Relaxed structures: P63/mmc Al5C3N(0001) on Pnna BiTaO4(010)

6 cells of Al5C3N(0001) on 2 of BiTaO4(010), with [1-100] along [100]; the film is strained by −0.4% and −2.1% in the plane and +0.7% along its normal. The learned potential PET-MAD placed the film on the substrate, for up to three pairs of terminations. DFT then relaxed up to 6 Å on each side of the interface, with the rest of the substrate held and the rest of the film rigid, and the same atoms of each slab alone.

The interface (60 Al, 16 Bi, 36 C, 12 N, 64 O and 16 Ta atoms), relaxed in r2SCAN+rVV10:
204
Lattice="0 5.6338 0 -9.9259 0 0 0 0 57.6" pbc="T T F"
Bi -6.349 4.12 7.226
Bi -1.386 4.12 7.226
O -5.574 2.3 7.81
O -0.611 2.3 7.81
O -9.625 4.998 7.952
O -4.662 4.998 7.952
O -7.349 3.676 9.035
O -2.386 3.676 9.035
O -7.481 0.697 9.058
O -2.518 0.697 9.058
Ta -6.215 1.939 9.611
Ta -1.252 1.939 9.611
Ta -8.792 4.866 9.695
Ta -3.829 4.866 9.695
O -9.87 3.455 10.326
O -4.907 3.455 10.326
O -4.986 0.692 10.374
O -0.023 0.692 10.374
O -7.054 2.343 11.378
O -2.091 2.343 11.378
O -7.905 5.131 11.479
O -2.942 5.131 11.479
Bi -8.566 1.409 12.575
Bi -3.603 1.409 12.575
Bi -6.323 4.225 12.575
Bi -1.36 4.225 12.575
O -7.006 0.492 13.718
O -2.043 0.492 13.718
O -7.883 3.309 13.718
O -2.92 3.309 13.718
O -9.891 2.023 14.869
O -4.928 2.023 14.869
O -4.998 4.84 14.869
O -0.035 4.84 14.869
Ta -6.204 0.765 15.514
Ta -1.241 0.765 15.514
Ta -8.685 3.582 15.514
Ta -3.722 3.582 15.514
O -7.48 2.023 16.159
O -2.517 2.023 16.159
O -7.409 4.84 16.159
O -2.446 4.84 16.159
O -5.401 0.492 17.31
O -0.438 0.492 17.31
O -9.488 3.309 17.31
O -4.525 3.309 17.31
Bi -8.805 1.409 18.453
Bi -3.842 1.409 18.453
Bi -6.084 4.225 18.453
Bi -1.121 4.225 18.453
O -5.401 2.325 19.596
O -0.438 2.325 19.596
O -9.488 5.142 19.596
O -4.525 5.142 19.596
O -7.48 0.793 20.747
O -2.517 0.793 20.747
O -7.409 3.61 20.747
O -2.446 3.61 20.747
Ta -6.204 2.052 21.392
Ta -1.241 2.052 21.392
Ta -8.685 4.869 21.392
Ta -3.722 4.869 21.392
O -9.891 0.793 22.037
O -4.928 0.793 22.037
O -4.998 3.61 22.037
O -0.035 3.61 22.037
O -7.006 2.325 23.188
O -2.043 2.325 23.188
O -7.883 5.142 23.188
O -2.92 5.142 23.188
Bi -8.566 1.409 24.331
Bi -3.603 1.409 24.331
Bi -6.323 4.225 24.331
Bi -1.36 4.225 24.331
O -6.774 0.605 25.29
O -8.104 3.412 25.311
O -1.982 0.557 25.485
O -2.96 3.356 25.506
O -4.56 1.681 26.745
O -5.187 4.545 26.692
O -0.337 4.563 26.78
O -9.703 1.742 26.876
Ta -6.095 0.663 27.158
Ta -8.698 3.553 27.211
Ta -1.295 0.636 27.349
O -7.145 2.219 27.445
Ta -3.736 3.478 27.378
O -7.679 5.073 27.452
O -2.308 2.155 27.914
O -2.763 4.997 27.898
O -5.947 0.471 29.175
Bi -8.486 1.082 29.159
O -4.497 3.121 29.223
O -8.862 3.291 29.175
O -0.678 0.453 29.271
Bi -3.793 1.015 29.688
Al -8.501 3.419 31.048
Al -5.077 3.396 31.066
Al -6.603 0.443 31.172
Al -0.412 0.436 31.163
C -8.449 1.41 31.462
Al -1.829 3.388 31.491
C -6.777 4.212 31.567
C -5.053 1.487 31.721
C -0.177 4.261 31.737
C -1.884 1.498 31.794
C -3.492 4.291 31.789
Al -3.45 0.493 32.252
Al -8.448 1.472 33.444
Al -6.816 4.274 33.484
Al -5.303 1.576 33.623
Al -0.117 4.308 33.609
Al -1.645 1.55 33.688
Al -3.515 4.074 33.683
C -3.482 0.5 34.527
C -6.816 0.537 34.558
C -0.126 0.542 34.618
C -8.432 3.34 34.584
C -5.17 3.324 34.657
C -1.812 3.324 34.684
Al -3.482 2.322 35.624
Al -6.842 2.422 35.606
Al -0.103 2.407 35.621
Al -5.162 5.207 35.577
Al -1.825 5.191 35.594
Al -8.419 5.252 35.583
C -6.789 2.4 37.518
C -3.48 2.4 37.518
C -0.171 2.4 37.518
C -8.443 5.217 37.518
C -5.134 5.217 37.518
C -1.826 5.217 37.518
Al -6.789 0.508 37.82
Al -3.48 0.508 37.82
Al -0.172 0.508 37.82
Al -8.443 3.325 37.82
Al -5.135 3.325 37.82
Al -1.826 3.325 37.82
N -6.789 0.507 39.828
N -3.48 0.507 39.828
N -0.172 0.507 39.828
Al -6.789 2.398 39.827
Al -3.48 2.398 39.827
Al -0.172 2.398 39.827
N -8.443 3.324 39.828
N -5.135 3.324 39.828
N -1.826 3.324 39.828
Al -8.443 5.215 39.827
Al -5.135 5.215 39.827
Al -1.826 5.215 39.827
Al -6.789 0.507 41.835
Al -3.48 0.507 41.835
Al -0.172 0.507 41.835
Al -8.443 3.324 41.835
Al -5.135 3.324 41.835
Al -1.826 3.324 41.835
C -6.789 2.399 42.137
C -3.48 2.399 42.137
C -0.172 2.399 42.137
C -8.443 5.216 42.137
C -5.135 5.216 42.137
C -1.826 5.216 42.137
Al -6.789 2.391 44.054
Al -3.48 2.391 44.054
Al -0.172 2.391 44.054
Al -8.443 5.208 44.054
Al -5.135 5.208 44.054
Al -1.826 5.208 44.054
C -6.789 0.518 45.051
C -3.48 0.518 45.051
C -0.172 0.518 45.051
C -8.443 3.335 45.051
C -5.135 3.335 45.051
C -1.826 3.335 45.051
Al -8.443 1.464 46.045
Al -5.134 1.464 46.045
Al -1.826 1.464 46.045
Al -6.789 4.28 46.045
Al -3.48 4.28 46.045
Al -0.171 4.28 46.045
C -8.441 1.455 47.955
C -5.133 1.455 47.955
C -1.824 1.455 47.955
C -6.787 4.272 47.955
C -3.478 4.272 47.955
C -0.17 4.272 47.955
Al -6.788 0.53 48.283
Al -3.479 0.53 48.283
Al -0.171 0.53 48.283
Al -8.442 3.347 48.283
Al -5.134 3.347 48.283
Al -1.825 3.347 48.283
Al -8.442 1.458 50.188
Al -5.134 1.458 50.188
Al -1.825 1.458 50.188
Al -6.788 4.275 50.188
Al -3.48 4.275 50.188
Al -0.171 4.275 50.188
N -6.787 0.531 50.327
N -3.479 0.531 50.327
N -0.17 0.531 50.327
N -8.442 3.348 50.327
N -5.133 3.348 50.327
N -1.824 3.348 50.327

The strained slab of P63/mmc Al5C3N(0001) alone (60 Al, 36 C and 12 N atoms), relaxed in r2SCAN+rVV10:
108
Lattice="0 5.6338 0 -9.9259 0 0 0 0 32" pbc="T T F"
Al -6.852 0.575 6.555
Al -3.544 0.575 6.555
Al -0.235 0.575 6.555
Al -8.507 3.392 6.555
Al -5.198 3.392 6.555
Al -1.889 3.392 6.555
C -8.506 1.501 6.799
C -5.198 1.501 6.799
C -1.889 1.501 6.799
C -6.852 4.318 6.799
C -3.543 4.318 6.799
C -0.235 4.318 6.799
Al -8.506 1.511 8.734
Al -5.197 1.511 8.734
Al -1.889 1.511 8.734
Al -6.852 4.327 8.734
Al -3.543 4.327 8.734
Al -0.234 4.327 8.734
C -6.852 0.565 9.738
C -3.543 0.565 9.738
C -0.234 0.565 9.738
C -8.506 3.382 9.738
C -5.197 3.382 9.738
C -1.889 3.382 9.738
Al -6.851 2.437 10.736
Al -3.543 2.437 10.736
Al -0.234 2.437 10.736
Al -8.506 5.254 10.736
Al -5.197 5.254 10.736
Al -1.889 5.254 10.736
C -6.851 2.444 12.652
C -3.542 2.444 12.652
C -0.234 2.444 12.652
C -8.505 5.261 12.652
C -5.197 5.261 12.652
C -1.888 5.261 12.652
Al -6.851 0.552 12.954
Al -3.542 0.552 12.954
Al -0.234 0.552 12.954
Al -8.505 3.369 12.954
Al -5.197 3.369 12.954
Al -1.888 3.369 12.954
N -6.851 0.551 14.961
N -3.542 0.551 14.961
N -0.234 0.551 14.961
Al -6.851 2.442 14.96
Al -3.543 2.442 14.96
Al -0.234 2.442 14.96
N -8.505 3.368 14.961
N -5.197 3.368 14.961
N -1.888 3.368 14.961
Al -8.505 5.259 14.96
Al -5.197 5.259 14.96
Al -1.888 5.259 14.96
Al -6.851 0.551 16.969
Al -3.543 0.551 16.969
Al -0.234 0.551 16.969
Al -8.505 3.367 16.969
Al -5.197 3.367 16.969
Al -1.888 3.367 16.969
C -6.851 2.443 17.271
C -3.543 2.443 17.271
C -0.234 2.443 17.271
C -8.505 5.26 17.271
C -5.197 5.26 17.271
C -1.888 5.26 17.271
Al -6.851 2.435 19.188
Al -3.543 2.435 19.188
Al -0.234 2.435 19.188
Al -8.505 5.252 19.188
Al -5.197 5.252 19.188
Al -1.888 5.252 19.188
C -6.851 0.562 20.184
C -3.543 0.562 20.184
C -0.234 0.562 20.184
C -8.505 3.379 20.184
C -5.197 3.379 20.184
C -1.888 3.379 20.184
Al -8.505 1.507 21.179
Al -5.197 1.507 21.179
Al -1.888 1.507 21.179
Al -6.851 4.324 21.179
Al -3.542 4.324 21.179
Al -0.234 4.324 21.179
C -8.503 1.499 23.089
C -5.195 1.499 23.089
C -1.886 1.499 23.089
C -6.849 4.316 23.089
C -3.54 4.316 23.089
C -0.232 4.316 23.089
Al -6.85 0.574 23.416
Al -3.542 0.574 23.416
Al -0.233 0.574 23.416
Al -8.504 3.391 23.416
Al -5.196 3.391 23.416
Al -1.887 3.391 23.416
Al -8.505 1.502 25.322
Al -5.196 1.502 25.322
Al -1.887 1.502 25.322
Al -6.85 4.319 25.322
Al -3.542 4.319 25.322
Al -0.233 4.319 25.322
N -6.85 0.575 25.46
N -3.541 0.575 25.46
N -0.232 0.575 25.46
N -8.504 3.392 25.46
N -5.195 3.392 25.46
N -1.887 3.392 25.46

The interface (60 Al, 16 Bi, 36 C, 12 N, 64 O and 16 Ta atoms), relaxed in r2SCAN+rVV10:
204
Lattice="0 5.6338 0 -9.9259 0 0 0 0 57.6" pbc="T T F"
Bi -6.349 4.12 6.746
Bi -1.386 4.12 6.746
O -5.574 2.3 7.331
O -0.611 2.3 7.331
O -9.625 4.998 7.472
O -4.662 4.998 7.472
O -7.481 0.697 8.578
O -2.518 0.697 8.578
O -7.349 3.676 8.555
O -2.386 3.676 8.555
Ta -6.215 1.939 9.131
Ta -1.252 1.939 9.131
Ta -8.792 4.866 9.215
Ta -3.829 4.866 9.215
O -9.87 3.455 9.846
O -4.907 3.455 9.846
O -4.986 0.692 9.894
O -0.023 0.692 9.894
O -7.054 2.343 10.898
O -2.091 2.343 10.898
O -7.905 5.131 10.999
O -2.942 5.131 10.999
Bi -8.566 1.409 12.095
Bi -3.603 1.409 12.095
Bi -6.323 4.225 12.095
Bi -1.36 4.225 12.095
O -7.006 0.492 13.239
O -2.043 0.492 13.239
O -7.883 3.309 13.239
O -2.92 3.309 13.239
O -9.891 2.023 14.389
O -4.928 2.023 14.389
O -4.998 4.84 14.389
O -0.035 4.84 14.389
Ta -6.204 0.765 15.034
Ta -1.241 0.765 15.034
Ta -8.685 3.582 15.034
Ta -3.722 3.582 15.034
O -7.48 2.023 15.679
O -2.517 2.023 15.679
O -7.409 4.84 15.679
O -2.446 4.84 15.679
O -5.401 0.492 16.83
O -0.438 0.492 16.83
O -9.488 3.309 16.83
O -4.525 3.309 16.83
Bi -8.805 1.409 17.973
Bi -3.842 1.409 17.973
Bi -6.084 4.225 17.973
Bi -1.121 4.225 17.973
O -5.401 2.325 19.116
O -0.438 2.325 19.116
O -9.488 5.142 19.116
O -4.525 5.142 19.116
O -7.48 0.793 20.267
O -2.517 0.793 20.267
O -7.409 3.61 20.267
O -2.446 3.61 20.267
Ta -6.204 2.052 20.912
Ta -1.241 2.052 20.912
Ta -8.685 4.869 20.912
Ta -3.722 4.869 20.912
O -9.891 0.793 21.557
O -4.928 0.793 21.557
O -4.998 3.61 21.557
O -0.035 3.61 21.557
O -7.006 2.325 22.708
O -2.043 2.325 22.708
O -7.883 5.142 22.708
O -2.92 5.142 22.708
Bi -8.566 1.409 23.851
Bi -3.603 1.409 23.851
Bi -6.323 4.225 23.851
Bi -1.36 4.225 23.851
O -6.975 0.494 24.951
O -2.006 0.495 24.96
O -7.859 3.319 25.07
O -2.894 3.32 25.052
O -4.818 1.898 26.134
O -9.774 1.877 26.173
O -5.183 4.616 26.15
O -0.229 4.596 26.197
Ta -6.074 0.65 26.731
Ta -1.126 0.633 26.752
Ta -8.69 3.538 26.9
Ta -3.726 3.568 26.874
O -7.348 2.017 27.361
O -2.391 2.038 27.354
O -7.695 5.074 27.454
O -2.739 5.089 27.46
O -5.357 0.448 28.511
O -0.43 0.445 28.55
O -4.312 3.09 28.621
O -9.221 3.057 28.677
Bi -8.432 1.077 29.029
Bi -3.482 1.163 29.039
N -7.615 2.269 31.937
N -4.301 2.25 31.948
N -0.997 2.266 31.936
Al -9.274 3.212 32.008
Al -5.952 3.194 32.035
N -9.262 5.099 31.95
N -5.958 5.076 31.981
N -2.654 5.084 31.964
Al -7.597 0.37 32.131
Al -4.315 0.357 32.149
Al -0.998 0.375 32.057
Al -2.649 3.199 32.084
Al -7.619 2.28 33.98
Al -4.306 2.267 33.995
Al -0.985 2.266 33.974
Al -9.273 5.08 33.984
Al -5.963 5.065 34.005
Al -2.638 5.081 33.998
C -7.614 0.378 34.304
C -4.303 0.368 34.313
C -0.992 0.377 34.311
C -9.268 3.194 34.31
C -5.959 3.179 34.319
C -2.646 3.186 34.305
Al -7.615 0.384 36.221
Al -4.302 0.378 36.227
Al -0.991 0.383 36.224
Al -9.267 3.198 36.222
Al -5.959 3.191 36.23
Al -2.645 3.194 36.222
C -7.611 2.25 37.223
C -4.303 2.25 37.223
C -0.994 2.25 37.223
C -9.266 5.067 37.223
C -5.957 5.067 37.223
C -2.648 5.067 37.223
Al -9.266 1.306 38.22
Al -5.957 1.306 38.22
Al -2.648 1.306 38.22
Al -7.611 4.123 38.22
Al -4.303 4.123 38.22
Al -0.994 4.123 38.22
C -9.266 1.313 40.137
C -5.957 1.313 40.137
C -2.648 1.313 40.137
C -7.611 4.13 40.137
C -4.303 4.13 40.137
C -0.994 4.13 40.137
Al -7.611 2.238 40.438
Al -4.303 2.238 40.438
Al -0.994 2.238 40.438
Al -9.266 5.055 40.438
Al -5.957 5.055 40.438
Al -2.648 5.055 40.438
Al -9.266 1.312 42.446
Al -5.957 1.312 42.446
Al -2.648 1.312 42.446
N -7.611 2.238 42.446
N -4.303 2.238 42.446
N -0.994 2.238 42.446
Al -7.611 4.129 42.446
Al -4.303 4.129 42.446
Al -0.994 4.129 42.446
N -9.265 5.054 42.446
N -5.957 5.054 42.446
N -2.648 5.054 42.446
Al -7.611 2.237 44.454
Al -4.303 2.237 44.454
Al -0.994 2.237 44.454
Al -9.265 5.054 44.454
Al -5.957 5.054 44.454
Al -2.648 5.054 44.454
C -9.265 1.312 44.756
C -5.957 1.312 44.756
C -2.648 1.312 44.756
C -7.611 4.129 44.756
C -4.303 4.129 44.756
C -0.994 4.129 44.756
Al -9.265 1.309 46.669
Al -5.956 1.309 46.669
Al -2.648 1.309 46.669
Al -7.611 4.126 46.669
Al -4.302 4.126 46.669
Al -0.993 4.126 46.669
C -7.61 2.254 47.656
C -4.301 2.254 47.656
C -0.993 2.254 47.656
C -9.264 5.071 47.656
C -5.956 5.071 47.656
C -2.647 5.071 47.656
Al -7.607 0.383 48.669
Al -4.299 0.383 48.669
Al -0.99 0.383 48.669
Al -9.261 3.2 48.669
Al -5.953 3.2 48.669
Al -2.644 3.2 48.669
C -7.612 0.375 50.609
C -4.303 0.375 50.609
C -0.994 0.375 50.609
C -9.266 3.192 50.609
C -5.957 3.192 50.609
C -2.649 3.192 50.609
Al -7.612 2.266 50.872
Al -4.303 2.266 50.872
Al -0.994 2.266 50.872
Al -9.266 5.083 50.872
Al -5.957 5.083 50.872
Al -2.649 5.083 50.872

The strained slab of P63/mmc Al5C3N(0001) alone (60 Al, 36 C and 12 N atoms), relaxed in r2SCAN+rVV10:
108
Lattice="0 5.6338 0 -9.9259 0 0 0 0 32" pbc="T T F"
N -7.607 2.275 6.54
N -4.299 2.275 6.54
N -0.991 2.275 6.54
N -9.262 5.091 6.54
N -5.954 5.092 6.54
N -2.645 5.092 6.54
Al -7.608 0.385 6.675
Al -4.299 0.385 6.675
Al -0.99 0.385 6.675
Al -9.262 3.201 6.675
Al -5.953 3.202 6.675
Al -2.645 3.202 6.675
Al -7.608 2.274 8.578
Al -4.299 2.274 8.578
Al -0.991 2.274 8.578
Al -9.262 5.091 8.578
Al -5.954 5.091 8.578
Al -2.645 5.091 8.578
C -7.608 0.382 8.9
C -4.299 0.382 8.9
C -0.991 0.382 8.9
C -9.262 3.199 8.899
C -5.954 3.199 8.9
C -2.645 3.199 8.9
Al -7.608 0.389 10.813
Al -4.3 0.389 10.813
Al -0.991 0.389 10.813
Al -9.263 3.206 10.813
Al -5.954 3.206 10.813
Al -2.645 3.206 10.813
C -7.609 2.26 11.812
C -4.3 2.26 11.812
C -0.991 2.26 11.812
C -9.263 5.077 11.812
C -5.954 5.077 11.812
C -2.646 5.077 11.812
Al -9.263 1.316 12.809
Al -5.954 1.316 12.809
Al -2.646 1.316 12.809
Al -7.609 4.133 12.809
Al -4.3 4.133 12.809
Al -0.991 4.133 12.809
C -9.263 1.323 14.726
C -5.954 1.323 14.726
C -2.646 1.323 14.726
C -7.609 4.14 14.726
C -4.3 4.14 14.726
C -0.991 4.14 14.726
Al -7.609 2.248 15.027
Al -4.3 2.248 15.027
Al -0.991 2.248 15.027
Al -9.263 5.065 15.027
Al -5.954 5.065 15.027
Al -2.646 5.065 15.027
Al -9.263 1.322 17.035
Al -5.954 1.322 17.035
Al -2.646 1.322 17.035
N -7.608 2.247 17.035
N -4.3 2.247 17.035
N -0.991 2.247 17.035
Al -7.609 4.138 17.035
Al -4.3 4.138 17.035
Al -0.991 4.138 17.035
N -9.263 5.064 17.035
N -5.954 5.064 17.035
N -2.645 5.064 17.035
Al -7.608 2.247 19.043
Al -4.3 2.247 19.043
Al -0.991 2.247 19.043
Al -9.263 5.064 19.043
Al -5.954 5.064 19.043
Al -2.646 5.064 19.043
C -9.263 1.322 19.345
C -5.954 1.322 19.345
C -2.646 1.322 19.345
C -7.608 4.139 19.345
C -4.3 4.139 19.345
C -0.991 4.139 19.345
Al -9.262 1.319 21.258
Al -5.953 1.319 21.258
Al -2.645 1.319 21.258
Al -7.608 4.136 21.258
Al -4.299 4.136 21.258
Al -0.99 4.136 21.258
C -7.607 2.264 22.245
C -4.298 2.264 22.245
C -0.99 2.264 22.245
C -9.261 5.081 22.245
C -5.953 5.081 22.245
C -2.644 5.081 22.245
Al -7.604 0.393 23.258
Al -4.296 0.393 23.258
Al -0.987 0.393 23.258
Al -9.259 3.209 23.258
Al -5.95 3.209 23.258
Al -2.641 3.209 23.258
C -7.609 0.384 25.198
C -4.3 0.384 25.198
C -0.992 0.384 25.198
C -9.263 3.201 25.198
C -5.954 3.201 25.198
C -2.646 3.201 25.198
Al -7.609 2.276 25.461
Al -4.3 2.276 25.461
Al -0.992 2.276 25.461
Al -9.263 5.093 25.461
Al -5.955 5.093 25.461
Al -2.646 5.093 25.461
